Relaxed crystal structures

Cs3Sb2I9 (P-3m1), relaxed in HSEsol:
{"group": "P-3m1", "cell": {"a": 8.386, "c": 10.321}, "sites": [["Cs", "1a", 0, 0, 0], ["Cs", "2d", "1/3", "2/3", 0.3266], ["Sb", "2d", "1/3", "2/3", 0.8115], ["I", "3e", 0.5, 0, 0], ["I", "6i", 0.1676, 0.8324, 0.662]]}

CsKLiSb (P-3m1), relaxed in HSEsol:
{"group": "P-3m1", "cell": {"a": 5.267, "c": 12.506}, "sites": [["Li", "2c", 0, 0, 0.2171], ["K", "2d", "1/3", "2/3", 0.9194], ["Cs", "2d", "1/3", "2/3", 0.6056], ["Sb", "2d", "1/3", "2/3", 0.2228]]}

RbK2Na6Sb3 (P-3m1), relaxed in HSEsol:
{"group": "P-3m1", "cell": {"a": 5.447, "c": 13.361}, "sites": [["Rb", "1a", 0, 0, 0], ["K", "2d", "1/3", "2/3", 0.6647], ["Na", "2c", 0, 0, 0.2528], ["Na", "2d", "1/3", "2/3", 0.9127], ["Na", "2d", "1/3", "2/3", 0.4164], ["Sb", "1b", 0, 0, 0.5], ["Sb", "2d", "1/3", "2/3", 0.169]]}

K2Na7Sb3 (P-3m1), relaxed in HSEsol:
{"group": "P-3m1", "cell": {"a": 5.358, "c": 13.16}, "sites": [["Na", "1a", 0, 0, 0], ["K", "2d", "1/3", "2/3", 0.669], ["Na", "2c", 0, 0, 0.2431], ["Na", "2d", "1/3", "2/3", 0.9223], ["Na", "2d", "1/3", "2/3", 0.4174], ["Sb", "1b", 0, 0, 0.5], ["Sb", "2d", "1/3", "2/3", 0.1633]]}

KLiMg2Sb2 (P-3m1), relaxed in HSEsol:
{"group": "P-3m1", "cell": {"a": 4.75, "c": 8.428}, "sites": [["K", "1a", 0, 0, 0], ["Li", "1b", 0, 0, 0.5], ["Mg", "2d", "1/3", "2/3", 0.6345], ["Sb", "2d", "1/3", "2/3", 0.2834]]}

K2Na7Sb3 (P63/mmc), relaxed in HSEsol:
{"group": "P6_3/mmc", "cell": {"a": 5.38, "c": 29.845}, "sites": [["K", "4f", "1/3", "2/3", 0.9678], ["Na", "4e", 0, 0, 0.101], ["Na", "2b", 0, 0, 0.25], ["Na", "4f", "1/3", "2/3", 0.197], ["Na", "4f", "1/3", "2/3", 0.8548], ["Sb", "4f", "1/3", "2/3", 0.0925], ["Sb", "2d", "1/3", "2/3", 0.75]]}

K2Na7Sb3 (I4/mmm), relaxed in HSEsol:
{"group": "I4/mmm", "cell": {"a": 5.376, "c": 22.64}, "sites": [["Na", "2a", 0, 0, 0], ["K", "4e", 0, 0, 0.3347], ["Na", "4d", 0, 0.5, 0.25], ["Na", "8g", 0, 0.5, 0.0807], ["Sb", "2b", 0, 0, 0.5], ["Sb", "4e", 0, 0, 0.1645]]}
